Relaxed structures from a DFT study of gaseous ReO3F; name: fluorotrioxorhenium

They can include metastable forms and fragments. An ion may have rearranged or come apart. Learned potentials proposed many of the starting structures.

The neutral form of ReO3F (1 F, 3 O and 1 Re atoms, singlet), relaxed in ωB97X-D3(BJ):
5
pbc="F F F"
Re 0.021 0.001 0.015
O 1.256 -0.912 -0.677
O 0.529 1.601 0.151
O -0.318 -0.602 1.551
F -1.488 -0.089 -1.039

The cation of ReO3F (1 F, 3 O and 1 Re atoms, charge +1, doublet), relaxed in ωB97X-D3(BJ):
5
pbc="F F F"
Re -0.01 0.01 -0.039
O 1.236 -0.894 -0.648
O 0.523 1.566 0.157
O -0.302 -0.627 1.645
F -1.448 -0.054 -1.115

The anion of ReO3F (1 F, 3 O and 1 Re atoms, charge -1, doublet), relaxed in ωB97X-D3(BJ):
5
pbc="F F F"
Re 0.022 -0.03 0.116
O 1.107 -1.087 -0.719
O 0.278 1.679 0.161
O -0.102 -0.585 1.744
F -1.305 0.023 -1.302
